Relaxed point defects in CuLi4NaSb2 (Cc)

Each is one defect in a periodic cell, named by the atoms that it adds and removes. Nearby atoms may have rearranged, and its site needn't be the most stable one. Unless it was free, the lattice is the bulk crystal's, which may come from another functional.

Li in place of one Sb atom (Cu8Li33Na8Sb15, charge +2), relaxed in r2SCAN:
64
Lattice="9.7272 0 0.4249 -4.5676 -9.3684 6.4776 4.5676 -9.3684 -6.4776" pbc="T T T"
Na 4.587 -8.33 -4.628
Sb 7.229 -10.649 -4.493
Sb 12.04 -10.549 -4.431
Cu 6.442 -12.982 -3.52
Cu 11.354 -8.306 -3.296
Li 2.429 -12.978 -3.135
Li 4.786 -5.755 -3.094
Li 4.998 -10.529 -2.857
Li 9.676 -10.383 -2.884
Li 7.337 -8.348 -2.808
Li 9.702 -5.854 -2.676
Li 2.428 -6.553 -2.021
Li 7.454 -11.385 -1.737
Na 2.401 -10.376 -1.611
Sb 4.878 -3.451 -1.38
Sb 4.942 -12.795 -1.279
Sb 4.878 -8.08 -1.255
Na 7.199 -15.059 -1.203
Sb 9.869 -8.165 -1.089
Na 7.156 -5.747 -1.142
Sb 9.681 -3.363 -1.099
Sb 9.819 -12.759 -1.011
Cu 4.25 -15.117 -0.265
Cu 4.146 -5.694 -0.322
Cu 9.023 -0.984 -0.079
Li 2.45 -13.25 -0.045
Li 0.132 -15.187 0.102
Cu 9.241 -10.434 0.097
Li 0.141 -5.694 0.128
Li 2.468 -3.599 0.135
Li 2.514 -7.985 0.179
Li 5.271 -10.365 0.274
Li 7.391 -17.65 0.355
Li 2.625 -17.525 0.384
Li 7.424 -8.333 0.368
Li 5.015 -1.042 0.382
Li 7.396 -12.865 0.528
Li 7.452 -3.537 0.594
Li 0.165 -2.622 1.261
Li 5.102 -16.768 1.507
Li -0.054 -12.582 1.457
Li 5.024 -7.333 1.469
Li 2.333 -10.793 1.621
Sb 2.592 -5.849 1.824
Sb 2.691 -15.218 1.94
Na -0.026 -8.186 1.879
Na 4.919 -13.005 2.039
Na 4.885 -3.634 2.046
Sb 7.536 -10.575 2.114
Sb 7.525 -15.296 2.166
Sb 7.489 -5.955 2.172
Cu 1.934 -13.027 3.068
Cu 6.726 -8.336 3.137
Li -2.224 -12.978 3.435
Li 0.188 -5.64 3.381
Li 0.123 -10.583 3.576
Li 2.817 -8.166 3.621
Li 5.184 -10.428 3.694
Li 5.257 -5.83 3.834
Li -2.039 -6.754 4.466
Li 2.637 -11.239 4.866
Na -2.284 -10.399 5.15
Sb 0.395 -8.104 5.169
Sb 5.238 -8.141 5.316

Li in place of one Sb atom (Cu8Li33Na8Sb15, charge -2), relaxed in r2SCAN:
64
Lattice="9.7272 0 0.4249 -4.5676 -9.3684 6.4776 4.5676 -9.3684 -6.4776" pbc="T T T"
Na 4.591 -8.312 -4.62
Sb 7.205 -10.677 -4.483
Sb 12.048 -10.572 -4.385
Cu 6.359 -13.049 -3.552
Cu 11.269 -8.35 -3.309
Li 2.517 -13.037 -3.12
Li 4.752 -5.712 -3.052
Li 4.892 -10.552 -2.843
Li 9.611 -10.432 -2.849
Li 7.314 -8.417 -2.754
Li 9.77 -5.816 -2.577
Li 2.437 -6.748 -2.014
Li 7.281 -11.55 -1.75
Sb 4.868 -12.87 -1.374
Na 2.293 -10.438 -1.376
Sb 4.839 -8.045 -1.338
Na 7.184 -15.058 -1.176
Sb 5.044 -3.486 -1.233
Sb 9.862 -12.8 -1.102
Sb 9.793 -8.174 -1.084
Na 7.16 -5.784 -1.143
Sb 9.873 -3.324 -1.07
Cu 4.048 -5.699 -0.352
Cu 4.09 -15.102 -0.305
Cu 8.701 -10.417 -0.184
Cu 8.979 -0.986 -0.088
Li 2.481 -13.057 0.147
Li 0.193 -15.05 0.213
Li 0.238 -5.69 0.179
Li 2.515 -3.613 0.168
Li 2.604 -17.565 0.415
Li 7.369 -17.639 0.421
Li 5.139 -10.298 0.356
Li 7.231 -8.402 0.361
Li 2.589 -8.173 0.368
Li 5.052 -1.039 0.408
Li 7.666 -12.82 0.602
Li 7.521 -3.533 0.614
Li 0.273 -11.728 1.109
Li 0.189 -2.58 1.246
Li 5.081 -7.288 1.363
Li 5.055 -16.635 1.526
Na -0.108 -8.426 1.836
Sb 2.639 -15.267 1.945
Sb 2.651 -5.901 1.9
Na 4.914 -13.034 2.024
Sb 2.714 -10.689 1.979
Li 7.396 -10.482 2.066
Sb 7.554 -5.982 2.142
Na 4.912 -3.677 2.073
Sb 7.488 -15.284 2.23
Cu 1.767 -13.013 2.905
Cu 6.505 -8.359 3.013
Li 0.207 -5.746 3.342
Li -1.9 -13.098 3.556
Li 5.006 -10.251 3.62
Li 2.8 -8.298 3.614
Li 0.497 -10.609 3.719
Li 5.26 -5.884 3.845
Li -2.05 -6.891 4.387
Li 2.889 -11.557 4.666
Na -2.229 -10.33 4.968
Sb 0.37 -8.078 5.254
Sb 5.235 -8.08 5.484

Li in place of one Sb atom (Cu8Li33Na8Sb15, charge -1, atomic moments summing to 0.3 μB), relaxed in r2SCAN:
64
Lattice="9.7272 0 0.4249 -4.5676 -9.3684 6.4776 4.5676 -9.3684 -6.4776" pbc="T T T"
Na 4.591 -8.315 -4.623
Sb 7.215 -10.665 -4.485
Sb 12.051 -10.574 -4.395
Cu 6.401 -13.028 -3.519
Cu 11.285 -8.35 -3.312
Li 2.508 -13.024 -3.118
Li 4.761 -5.726 -3.066
Li 9.628 -10.426 -2.886
Li 4.915 -10.547 -2.842
Li 7.306 -8.347 -2.83
Li 9.757 -5.822 -2.602
Li 2.445 -6.747 -1.97
Li 7.32 -11.465 -1.718
Na 2.305 -10.437 -1.403
Sb 4.902 -12.84 -1.339
Sb 4.851 -8.058 -1.33
Sb 4.998 -3.479 -1.286
Na 7.184 -15.087 -1.176
Sb 9.841 -12.81 -1.11
Sb 9.779 -8.174 -1.114
Na 7.157 -5.777 -1.146
Sb 9.86 -3.335 -1.083
Cu 4.114 -15.089 -0.31
Cu 4.1 -5.698 -0.313
Cu 8.912 -10.441 -0.138
Cu 8.985 -0.988 -0.09
Li 2.486 -13.049 0.14
Li 0.191 -15.066 0.208
Li 0.199 -5.713 0.166
Li 2.518 -3.606 0.171
Li 7.368 -17.652 0.413
Li 2.6 -17.557 0.395
Li 5.037 -10.282 0.403
Li 7.257 -8.396 0.365
Li 2.588 -8.219 0.391
Li 5.046 -1.039 0.393
Li 7.646 -12.863 0.586
Li 7.516 -3.531 0.61
Li 0.247 -11.855 1.179
Li 0.206 -2.587 1.248
Li 5.065 -7.32 1.38
Li 5.058 -16.649 1.512
Sb 2.646 -15.264 1.925
Na -0.085 -8.402 1.851
Sb 2.624 -5.898 1.882
Na 4.906 -13.028 2.025
Sb 2.671 -10.688 1.981
Na 4.914 -3.671 2.05
Li 7.406 -10.474 2.065
Sb 7.529 -5.977 2.146
Sb 7.497 -15.284 2.251
Cu 1.801 -13.032 2.913
Cu 6.498 -8.358 3.03
Li 0.204 -5.725 3.359
Li -1.957 -13.101 3.536
Li 4.989 -10.26 3.621
Li 2.788 -8.3 3.616
Li 0.497 -10.563 3.723
Li 5.226 -5.886 3.825
Li -2.072 -6.85 4.402
Li 2.867 -11.556 4.679
Na -2.249 -10.345 4.997
Sb 0.362 -8.072 5.238
Sb 5.227 -8.082 5.463

Cu in place of one Sb atom (Cu9Li32Na8Sb15, charge +2), relaxed in r2SCAN:
64
Lattice="9.7272 0 0.4249 -4.5676 -9.3684 6.4776 4.5676 -9.3684 -6.4776" pbc="T T T"
Na 4.614 -8.35 -4.647
Sb 7.211 -10.659 -4.51
Sb 12.051 -10.591 -4.405
Cu 6.446 -13.005 -3.494
Cu 11.31 -8.351 -3.319
Li 2.483 -12.992 -3.093
Li 4.767 -5.744 -3.113
Li 4.91 -10.54 -2.871
Li 9.622 -10.403 -2.915
Li 7.295 -8.307 -2.894
Li 9.724 -5.88 -2.639
Li 2.485 -6.726 -1.932
Li 7.339 -11.328 -1.753
Na 2.307 -10.412 -1.45
Sb 4.862 -3.453 -1.442
Sb 4.945 -12.812 -1.3
Sb 4.919 -8.082 -1.259
Na 7.14 -15.085 -1.168
Na 7.132 -5.725 -1.23
Sb 9.782 -8.179 -1.103
Sb 9.775 -3.371 -1.105
Sb 9.735 -12.738 -1.013
Cu 4.153 -15.066 -0.297
Cu 4.144 -5.696 -0.282
Cu 9.016 -1.029 -0.087
Cu 9.092 -10.411 -0.023
Li 2.476 -13.008 0.146
Li 0.177 -5.716 0.136
Li 0.189 -15.107 0.152
Li 2.501 -3.631 0.16
Li 4.899 -10.404 0.301
Li 7.328 -8.314 0.297
Li 7.336 -17.706 0.36
Li 2.62 -17.626 0.374
Li 2.592 -8.22 0.371
Li 5.016 -1.052 0.363
Li 7.44 -12.83 0.614
Li 7.47 -3.519 0.565
Li 0.226 -2.624 1.257
Li 0.169 -12.069 1.384
Li 5.027 -16.708 1.475
Li 5.004 -7.361 1.476
Sb 2.602 -15.289 1.847
Na 0.039 -8.289 1.834
Sb 2.613 -5.877 1.87
Na 4.809 -13.08 2.035
Sb 2.639 -10.662 1.97
Cu 7.591 -10.369 1.979
Na 4.862 -3.621 2.034
Sb 7.506 -15.362 2.199
Sb 7.453 -6.013 2.157
Cu 1.886 -13.054 2.945
Cu 6.744 -8.335 3.134
Li 0.223 -5.708 3.393
Li -2.126 -13.102 3.476
Li 5.121 -10.448 3.582
Li 2.751 -8.297 3.6
Li 0.471 -10.441 3.701
Li 5.102 -5.869 3.808
Li -2.105 -6.708 4.538
Li 2.777 -11.407 4.719
Na -2.229 -10.449 5.068
Sb 0.337 -8.069 5.196
Sb 5.24 -8.223 5.289

Cu in place of one Sb atom (Cu9Li32Na8Sb15, charge -2), relaxed in r2SCAN:
64
Lattice="9.7272 0 0.4249 -4.5676 -9.3684 6.4776 4.5676 -9.3684 -6.4776" pbc="T T T"
Na 4.592 -8.314 -4.622
Sb 7.199 -10.685 -4.478
Sb 12.04 -10.57 -4.378
Cu 6.357 -13.06 -3.551
Cu 11.277 -8.341 -3.281
Li 2.483 -13.043 -3.102
Li 4.744 -5.705 -3.049
Li 4.893 -10.55 -2.835
Li 9.602 -10.432 -2.826
Li 7.303 -8.418 -2.748
Li 9.747 -5.827 -2.596
Li 2.427 -6.691 -1.954
Li 7.281 -11.584 -1.741
Sb 4.836 -12.87 -1.393
Na 2.295 -10.457 -1.361
Sb 4.832 -8.05 -1.314
Sb 5.027 -3.476 -1.255
Na 7.184 -15.015 -1.136
Sb 9.828 -12.799 -1.082
Sb 9.793 -8.181 -1.065
Na 7.158 -5.782 -1.138
Sb 9.862 -3.345 -1.072
Cu 4.081 -15.102 -0.306
Cu 4.118 -5.7 -0.301
Cu 8.66 -10.4 -0.15
Cu 8.997 -1.002 -0.083
Li 2.517 -3.609 0.145
Li 0.183 -15.064 0.202
Li 2.448 -13.057 0.161
Li 0.205 -5.707 0.193
Li 2.601 -17.592 0.405
Li 7.375 -17.645 0.417
Li 5.272 -10.319 0.411
Li 7.237 -8.389 0.382
Li 2.587 -8.206 0.386
Li 5.035 -1.044 0.403
Li 7.491 -3.522 0.6
Li 7.671 -12.713 0.715
Li 0.227 -11.654 1.133
Li 0.178 -2.6 1.257
Li 5.069 -7.347 1.424
Li 5.057 -16.644 1.517
Na -0.121 -8.449 1.849
Sb 2.634 -15.277 1.94
Cu 7.451 -10.404 1.95
Sb 2.643 -5.91 1.89
Na 4.926 -13.024 1.983
Sb 2.717 -10.69 1.97
Na 4.891 -3.67 2.089
Sb 7.487 -15.291 2.244
Sb 7.542 -5.991 2.158
Cu 1.773 -13.011 2.901
Cu 6.613 -8.434 2.994
Li -1.909 -12.935 3.392
Li 0.206 -5.761 3.359
Li 5.122 -10.33 3.519
Li 2.803 -8.312 3.63
Li 0.454 -10.604 3.679
Li 5.259 -5.888 3.855
Li -2.051 -6.921 4.388
Li 2.891 -11.518 4.651
Na -2.22 -10.325 4.861
Sb 0.375 -8.08 5.259
Sb 5.234 -8.112 5.439

Cu in place of one Sb atom (Cu9Li32Na8Sb15, charge +1, atomic moments summing to 0.4 μB), relaxed in r2SCAN:
64
Lattice="9.7272 0 0.4249 -4.5676 -9.3684 6.4776 4.5676 -9.3684 -6.4776" pbc="T T T"
Na 4.596 -8.333 -4.646
Sb 7.214 -10.655 -4.509
Sb 12.052 -10.589 -4.407
Cu 6.446 -13.002 -3.491
Cu 11.299 -8.361 -3.314
Li 2.467 -13.003 -3.094
Li 4.764 -5.738 -3.105
Li 4.917 -10.537 -2.865
Li 9.632 -10.42 -2.904
Li 7.297 -8.308 -2.89
Li 9.735 -5.873 -2.633
Li 2.472 -6.742 -1.938
Li 7.349 -11.341 -1.738
Na 2.329 -10.437 -1.425
Sb 4.898 -3.459 -1.401
Sb 4.943 -12.799 -1.291
Sb 4.899 -8.073 -1.284
Na 7.153 -15.063 -1.152
Na 7.142 -5.745 -1.206
Sb 9.751 -12.763 -1.051
Sb 9.77 -8.191 -1.102
Sb 9.803 -3.362 -1.104
Cu 4.136 -15.068 -0.313
Cu 4.137 -5.693 -0.288
Cu 9.016 -1.02 -0.089
Cu 9.069 -10.432 -0.007
Li 0.188 -15.111 0.147
Li 2.464 -13.017 0.15
Li 0.175 -5.727 0.137
Li 2.506 -3.62 0.152
Li 7.298 -8.339 0.348
Li 7.351 -17.695 0.367
Li 2.606 -17.606 0.364
Li 4.977 -10.341 0.392
Li 2.577 -8.228 0.378
Li 5.019 -1.049 0.362
Li 7.508 -12.803 0.644
Li 7.481 -3.528 0.574
Li 0.219 -2.631 1.255
Li 0.141 -12.035 1.361
Li 5.015 -7.356 1.442
Li 5.034 -16.694 1.473
Sb 2.616 -15.285 1.863
Na -0.027 -8.322 1.853
Sb 2.605 -5.881 1.864
Na 4.845 -13.057 2.039
Sb 2.631 -10.671 1.967
Cu 7.536 -10.398 1.988
Na 4.88 -3.637 2.034
Sb 7.501 -15.356 2.213
Sb 7.463 -5.981 2.168
Cu 1.873 -13.051 2.941
Cu 6.645 -8.377 3.044
Li -2.081 -13.08 3.45
Li 0.218 -5.701 3.387
Li 5.098 -10.389 3.553
Li 2.753 -8.298 3.603
Li 0.466 -10.487 3.686
Li 5.127 -5.876 3.802
Li -2.105 -6.766 4.465
Li 2.805 -11.436 4.708
Na -2.239 -10.415 5.012
Sb 0.34 -8.07 5.197
Sb 5.24 -8.183 5.324

Cu in place of one Sb atom (Cu9Li32Na8Sb15, charge -1, atomic moments summing to 0.3 μB), relaxed in r2SCAN:
64
Lattice="9.7272 0 0.4249 -4.5676 -9.3684 6.4776 4.5676 -9.3684 -6.4776" pbc="T T T"
Na 4.59 -8.318 -4.62
Sb 7.209 -10.67 -4.484
Sb 12.047 -10.575 -4.39
Cu 6.393 -13.037 -3.522
Cu 11.291 -8.348 -3.289
Li 2.48 -13.028 -3.094
Li 4.755 -5.725 -3.066
Li 9.624 -10.425 -2.861
Li 4.911 -10.543 -2.835
Li 7.299 -8.352 -2.827
Li 9.746 -5.836 -2.616
Li 2.44 -6.71 -1.929
Li 7.316 -11.491 -1.725
Na 2.313 -10.446 -1.378
Sb 4.877 -12.84 -1.349
Sb 4.855 -8.063 -1.304
Sb 4.98 -3.471 -1.313
Na 7.157 -5.774 -1.162
Na 7.169 -15.04 -1.14
Sb 9.801 -12.796 -1.082
Sb 9.774 -8.185 -1.093
Sb 9.856 -3.353 -1.083
Cu 4.104 -15.092 -0.311
Cu 4.143 -5.695 -0.284
Cu 8.857 -10.425 -0.083
Cu 9.002 -1.005 -0.088
Li 0.183 -15.076 0.195
Li 2.453 -13.05 0.154
Li 0.184 -5.727 0.176
Li 2.519 -3.605 0.15
Li 7.377 -17.659 0.404
Li 2.598 -17.588 0.385
Li 7.255 -8.389 0.377
Li 2.584 -8.233 0.403
Li 5.037 -1.045 0.387
Li 5.173 -10.296 0.472
Li 7.495 -3.527 0.598
Li 7.628 -12.745 0.687
Li 0.197 -11.789 1.226
Li 0.2 -2.601 1.255
Li 5.053 -7.352 1.425
Li 5.058 -16.665 1.503
Sb 2.638 -15.28 1.916
Cu 7.457 -10.397 1.948
Na -0.107 -8.42 1.853
Sb 2.628 -5.898 1.88
Na 4.908 -13.033 1.995
Sb 2.686 -10.692 1.976
Na 4.895 -3.649 2.075
Sb 7.512 -5.985 2.162
Sb 7.497 -15.299 2.251
Cu 1.809 -13.035 2.907
Cu 6.586 -8.429 2.999
Li -1.97 -12.982 3.407
Li 0.206 -5.74 3.37
Li 5.101 -10.342 3.537
Li 2.795 -8.312 3.628
Li 0.485 -10.551 3.699
Li 5.213 -5.887 3.834
Li -2.075 -6.865 4.405
Li 2.878 -11.533 4.664
Na -2.233 -10.34 4.902
Sb 0.366 -8.076 5.237
Sb 5.236 -8.118 5.42
